Relaxed crystal structures

Na2VBr2Cl2 (Cmmm), relaxed in r2SCAN+U:
{"group": "Cmmm", "cell": {"a": 7.878, "b": 11.712, "c": 3.861}, "sites": [["Na", "4e", 0.25, 0.25, 0], ["V", "2c", 0.5, 0, 0.5], ["Br", "4g", 0.264, 0, 0], ["Cl", "4j", 0, 0.2841, 0.5]]}

V2OBr2 (I4/mmm), relaxed in r2SCAN+U:
{"group": "I4/mmm", "cell": {"a": 4.111, "c": 12.672}, "sites": [["V", "4c", 0, 0.5, 0], ["O", "2a", 0, 0, 0], ["Br", "4e", 0, 0, 0.3602]]}

VBr2 (Fd-3m), relaxed in r2SCAN+U:
{"group": "Fd-3m", "origin": 2, "cell": {"a": 10.84}, "sites": [["V", "16d", 0.5, 0.5, 0.5], ["Br", "32e", 0.2545, 0.2545, 0.2545]]}

CrVBr4 (C2/c), relaxed in r2SCAN+U:
{"group": "C2/c", "cell": {"a": 10.586, "b": 10.737, "c": 7.933, "beta": 133.68}, "sites": [["Cr", "4a", 0, 0, 0], ["V", "4d", 0.25, 0.25, 0.5], ["Br", "8f", 0.7522, 1.0041, 0.9858], ["Br", "8f", 0.0182, 0.2416, 0.0335]]}

VBr2Cl (Fddd), relaxed in r2SCAN+U:
{"group": "Fddd", "origin": 2, "cell": {"a": 7.629, "b": 10.798, "c": 21.492}, "sites": [["V", "16g", 0.125, 0.125, 0.7095], ["Cl", "16e", 0.8334, 0.125, 0.125], ["Br", "32h", 0.1198, 0.3655, 0.7141]]}

V(OH)Br (I41md), relaxed in r2SCAN+U:
{"group": "I4_1md", "cell": {"a": 7.228, "c": 9.408}, "sites": [["V", "8b", 0, 0.2293, 0], ["O", "8b", 0, 0.3088, 0.2279], ["H", "8b", 0, 0.2086, 0.2957], ["Br", "8b", 0, 0.2471, 0.7214]]}

VBrF (I41md), relaxed in r2SCAN+U:
{"group": "I4_1md", "cell": {"a": 7.145, "c": 9.69}, "sites": [["V", "8b", 0, 0.2323, 0], ["F", "8b", 0, 0.3135, 0.2234], ["Br", "8b", 0, 0.2506, 0.7326]]}

V2OBr2 (Fddd), relaxed in r2SCAN+U:
{"group": "Fddd", "origin": 2, "cell": {"a": 6.344, "b": 10.555, "c": 11.238}, "sites": [["V", "16c", 0, 0, 0], ["O", "8a", 0.125, 0.125, 0.125], ["Br", "16f", 0.125, 0.4501, 0.125]]}

VOBr2 (Ama2), relaxed in r2SCAN+U:
{"group": "Ama2", "cell": {"a": 13.198, "b": 5.228, "c": 5.228}, "sites": [["V", "4b", 0.25, 0.0287, 0.03], ["O", "4b", 0.25, 0.25, 0.2513], ["Br", "8c", 0.1175, 0.7452, 0.2465]]}

TlVBr3 (P63/mmc), relaxed in r2SCAN+U:
{"group": "P6_3/mmc", "cell": {"a": 7.36, "c": 6.294}, "sites": [["Tl", "2d", "1/3", "2/3", 0.75], ["V", "2a", 0, 0, 0], ["Br", "6h", 0.166, 0.332, 0.25]]}
